Relaxed structures: F-43m ZnS(110) on I4/mmm Ba2HfS4(001)

6 cells of ZnS(110) on 5 of Ba2HfS4(001), with [1-10] along [2-10]; the film is strained by +2.5% and −3.4% in the plane and −0.2% along its normal. The learned potential PET-MAD placed the film on the substrate, for up to three pairs of terminations. DFT then relaxed up to 6 Å on each side of the interface, with the rest of the substrate held and the rest of the film rigid, and the same atoms of each slab alone.

The interface (30 Ba, 15 Hf, 120 S and 60 Zn atoms), relaxed in r2SCAN+rVV10:
225
Lattice="4.9221 9.8442 0 -9.8442 4.9221 0 0 0 53.76" pbc="T T F"
S -4.925 4.919 6.646
S -0.003 4.919 6.646
S -4.925 9.841 6.646
S -0.003 9.841 6.646
S 4.919 9.841 6.646
Ba -2.458 2.459 7.065
Ba -7.38 7.381 7.065
Ba -2.458 7.381 7.065
Ba 2.464 7.381 7.065
Ba -2.458 12.303 7.065
S -4.918 2.459 9.206
S 0.004 2.459 9.206
S -7.382 4.919 9.205
Hf -4.921 4.92 9.165
S -2.46 4.919 9.205
Hf 0.001 4.92 9.165
S -4.918 7.381 9.206
S 0.004 7.381 9.206
S -7.382 9.841 9.205
Hf -4.921 9.842 9.165
S -2.46 9.841 9.205
Hf 0.001 9.842 9.165
S 2.462 9.841 9.205
S -4.918 12.303 9.206
Hf -4.921 14.764 9.165
Ba -2.461 2.461 11.44
Ba -7.383 7.383 11.44
Ba -2.461 7.383 11.44
Ba 2.461 7.383 11.44
Ba -2.461 12.305 11.44
S 0 0 11.758
S -4.922 4.922 11.758
S 0 4.922 11.758
S -4.922 9.844 11.758
S 0 9.844 11.758
S -2.461 2.461 14.514
S -7.383 7.383 14.514
S -2.461 7.383 14.514
S 2.461 7.383 14.514
S -2.461 12.305 14.514
Ba 0 0 14.832
Ba -4.922 4.922 14.832
Ba 0 4.922 14.832
Ba -4.922 9.844 14.832
Ba 0 9.844 14.832
S -4.922 2.461 17.07
Hf -2.461 2.461 17.07
S 0 2.461 17.07
S -7.383 4.922 17.07
S -2.461 4.922 17.07
S 2.461 4.922 17.07
Hf -7.383 7.383 17.07
S -4.922 7.383 17.07
Hf -2.461 7.383 17.07
S 0 7.383 17.07
Hf 2.461 7.383 17.07
S -2.461 9.844 17.07
S 2.461 9.844 17.07
S -4.922 12.305 17.07
Hf -2.461 12.305 17.07
Ba 0 0 19.308
Ba -4.922 4.922 19.308
Ba 0 4.922 19.308
Ba -4.922 9.844 19.308
Ba 0 9.844 19.308
S -2.461 2.461 19.627
S -7.383 7.383 19.627
S -2.461 7.383 19.627
S 2.461 7.383 19.627
S -2.461 12.305 19.627
S 0 0 22.382
S -4.922 4.922 22.382
S 0 4.922 22.382
S -4.922 9.844 22.382
S 0 9.844 22.382
Ba -2.461 2.461 22.701
Ba -7.383 7.383 22.701
Ba -2.461 7.383 22.701
Ba 2.461 7.383 22.701
Ba -2.461 12.305 22.701
S -2.475 4.905 24.814
S -7.365 4.963 24.795
S 0.057 7.428 24.818
Hf -4.926 4.922 24.912
S 2.41 4.891 24.945
Hf -0.057 4.979 24.928
Hf -4.968 9.839 24.902
Hf 0.02 9.837 24.93
S -4.907 12.269 24.908
S -0.026 12.274 24.856
Hf -9.804 4.924 25.015
S -4.931 7.392 24.955
S 2.486 9.896 24.964
S -0.006 2.5 25.145
S -2.481 9.794 25.164
Ba 2.499 7.403 27.051
Ba -2.303 12.341 27.12
Ba -2.551 2.506 27.156
Ba -7.405 7.256 27.221
S -4.871 4.776 27.346
Ba -2.792 7.438 27.382
S -4.582 14.528 27.425
S -0.426 5.437 27.453
S -5.428 9.746 27.613
S 0.183 9.905 27.636
Zn 0.117 5.902 29.725
Zn 1.182 9.58 29.765
Zn -5.058 9.086 29.855
S -2.88 9.841 29.868
S 3.268 10.639 29.888
S -6.293 3.23 30.022
S 0.464 3.663 29.97
S -4.737 6.765 29.96
S 1.84 7.348 29.986
Zn -6.416 5.404 30.499
Zn -1.513 2.883 30.645
Zn -3.201 11.92 30.616
S -1.333 6.837 31.619
Zn -0.35 0.188 31.707
Zn -3.493 6.096 31.803
Zn -1.827 9.108 31.782
S -6.304 9.451 31.813
S 0.21 10.175 31.824
Zn -5.098 2.567 31.893
S -3.12 3.767 31.92
S -8.038 6.042 31.929
Zn 2.945 6.748 31.878
S -4.805 12.698 31.936
Zn 1.534 3.422 31.952
S -1.428 0.791 33.724
Zn -0.285 6.348 33.664
S -4.718 6.534 33.746
Zn -5.145 8.813 33.728
Zn 1.412 9.623 33.726
S -3.039 9.768 33.705
Zn -1.861 3.063 33.784
S -6.35 3.207 33.76
S 0.221 4.075 33.755
Zn -6.78 5.47 33.795
S 1.806 7.349 33.787
Zn -3.512 12.041 33.788
Zn -0.234 0.176 35.64
Zn -5.156 2.637 35.64
Zn 1.407 3.458 35.64
S -3.077 3.649 35.639
Zn -3.515 5.918 35.64
S -7.999 6.11 35.639
Zn 3.048 6.739 35.64
S -1.437 6.93 35.639
Zn -1.874 9.2 35.64
S -6.359 9.391 35.639
S 0.204 10.212 35.639
S -4.718 12.673 35.639
S -1.437 0.778 37.535
Zn -1.875 3.047 37.535
S -6.359 3.239 37.535
S 0.204 4.059 37.535
Zn -6.797 5.508 37.535
Zn -0.234 6.329 37.535
S -4.718 6.52 37.535
S 1.845 7.34 37.535
Zn -5.156 8.79 37.535
Zn 1.407 9.61 37.535
S -3.077 9.802 37.535
Zn -3.515 12.071 37.535
Zn -0.234 0.176 39.431
Zn -5.156 2.637 39.431
Zn 1.407 3.458 39.431
S -3.077 3.649 39.43
Zn -3.515 5.918 39.431
S -7.999 6.11 39.43
Zn 3.048 6.739 39.431
S -1.437 6.93 39.43
Zn -1.874 9.2 39.431
S -6.359 9.391 39.43
S 0.204 10.212 39.43
S -4.718 12.673 39.43
S -1.437 0.778 41.326
Zn -1.875 3.047 41.327
S -6.359 3.239 41.326
S 0.204 4.059 41.326
Zn -6.797 5.508 41.327
Zn -0.234 6.329 41.327
S -4.718 6.52 41.326
S 1.845 7.34 41.326
Zn -5.156 8.79 41.327
Zn 1.407 9.61 41.327
S -3.077 9.802 41.326
Zn -3.515 12.071 41.327
Zn -0.223 0.176 43.191
Zn -5.146 2.637 43.191
Zn 1.417 3.457 43.191
S -3.06 3.645 43.241
Zn -3.505 5.918 43.191
S -7.982 6.106 43.241
Zn 3.058 6.739 43.191
S -1.419 6.927 43.241
Zn -1.864 9.2 43.191
S -6.341 9.388 43.241
S 0.221 10.208 43.241
S -4.701 12.669 43.241
S -1.438 0.785 45.089
S -6.36 3.246 45.089
S 0.203 4.066 45.089
S -4.72 6.527 45.089
S 1.843 7.348 45.089
S -3.079 9.809 45.089
Zn -1.882 3.058 45.204
Zn -6.804 5.519 45.204
Zn -0.241 6.339 45.204
Zn -5.164 8.8 45.204
Zn 1.399 9.621 45.204
Zn -3.523 12.082 45.204
Zn -4.816 2.471 46.545
Zn -9.738 4.932 46.545
Zn -3.176 5.753 46.545
Zn -8.098 8.213 46.545
Zn -1.535 9.034 46.545
Zn -6.457 11.495 46.545
S -2.997 3.612 47.137
S -7.919 6.073 47.137
S -1.357 6.894 47.137
S -6.279 9.355 47.137
S 0.284 10.175 47.137
S -4.638 12.636 47.137

The strained slab of F-43m ZnS(110) alone (60 S and 60 Zn atoms), relaxed in r2SCAN+rVV10:
120
Lattice="4.9221 9.8442 0 -9.8442 4.9221 0 0 0 30.72" pbc="T T F"
S -1.356 0.735 6.705
S -6.279 3.196 6.705
S 0.285 4.018 6.705
S -4.638 6.478 6.706
S 1.926 7.299 6.704
S -2.997 9.758 6.705
Zn -1.533 2.874 7.297
Zn -6.455 5.335 7.297
Zn 0.108 6.157 7.298
Zn -4.814 8.617 7.298
Zn 1.748 9.437 7.298
Zn -3.174 11.897 7.298
Zn -0.242 0.18 8.639
Zn -5.165 2.64 8.639
Zn 1.399 3.461 8.639
Zn -3.524 5.921 8.639
Zn 3.04 6.743 8.638
Zn -1.883 9.203 8.639
S -3.08 3.648 8.756
S -8.002 6.109 8.756
S -1.439 6.929 8.756
S -6.361 9.392 8.757
S 0.201 10.211 8.757
S -4.719 12.674 8.756
S -1.42 0.766 10.604
S -6.342 3.228 10.605
S 0.222 4.048 10.604
S -4.701 6.509 10.604
S 1.863 7.329 10.604
S -3.06 9.79 10.604
Zn -1.863 3.04 10.652
Zn -6.786 5.501 10.652
Zn -0.223 6.321 10.652
Zn -5.145 8.782 10.652
Zn 1.417 9.602 10.652
Zn -3.505 12.063 10.652
Zn -0.238 0.172 12.519
Zn -5.16 2.632 12.519
Zn 1.403 3.453 12.519
S -3.081 3.644 12.518
Zn -3.519 5.914 12.519
S -8.003 6.105 12.518
Zn 3.044 6.734 12.519
S -1.441 6.926 12.518
Zn -1.879 9.195 12.519
S -6.363 9.387 12.518
S 0.2 10.207 12.518
S -4.722 12.668 12.518
S -1.441 0.773 14.414
Zn -1.879 3.043 14.414
S -6.363 3.234 14.414
S 0.2 4.055 14.414
Zn -6.801 5.504 14.414
Zn -0.238 6.324 14.414
S -4.722 6.516 14.414
S 1.841 7.336 14.414
Zn -5.16 8.785 14.414
Zn 1.403 9.605 14.414
S -3.081 9.797 14.414
Zn -3.519 12.067 14.414
Zn -0.238 0.172 16.31
Zn -5.16 2.632 16.31
Zn 1.403 3.453 16.31
S -3.081 3.644 16.309
Zn -3.519 5.914 16.31
S -8.003 6.105 16.309
Zn 3.044 6.734 16.31
S -1.441 6.926 16.309
Zn -1.879 9.195 16.31
S -6.363 9.387 16.309
S 0.2 10.207 16.309
S -4.722 12.668 16.309
S -1.441 0.773 18.205
Zn -1.879 3.043 18.205
S -6.363 3.234 18.205
S 0.2 4.055 18.205
Zn -6.801 5.504 18.205
Zn -0.238 6.324 18.205
S -4.722 6.516 18.205
S 1.841 7.336 18.205
Zn -5.16 8.785 18.205
Zn 1.403 9.605 18.205
S -3.081 9.797 18.205
Zn -3.519 12.067 18.205
Zn -0.227 0.171 20.069
Zn -5.149 2.632 20.069
Zn 1.413 3.453 20.069
S -3.064 3.64 20.119
Zn -3.509 5.913 20.069
S -7.986 6.102 20.119
Zn 3.054 6.734 20.069
S -1.423 6.922 20.119
Zn -1.868 9.195 20.069
S -6.345 9.383 20.119
S 0.217 10.203 20.119
S -4.705 12.664 20.119
S -1.442 0.78 21.967
S -6.364 3.241 21.967
S 0.199 4.062 21.967
S -4.724 6.523 21.967
S 1.839 7.343 21.967
S -3.083 9.804 21.967
Zn -1.886 3.053 22.083
Zn -6.808 5.514 22.083
Zn -0.245 6.335 22.083
Zn -5.168 8.796 22.083
Zn 1.395 9.616 22.083
Zn -3.527 12.077 22.083
Zn -4.82 2.466 23.423
Zn -9.742 4.928 23.423
Zn -3.18 5.748 23.423
Zn -8.102 8.209 23.423
Zn -1.539 9.029 23.423
Zn -6.461 11.49 23.423
S -3.001 3.608 24.016
S -7.923 6.069 24.016
S -1.361 6.889 24.016
S -6.283 9.35 24.016
S 0.28 10.17 24.016
S -4.642 12.631 24.016
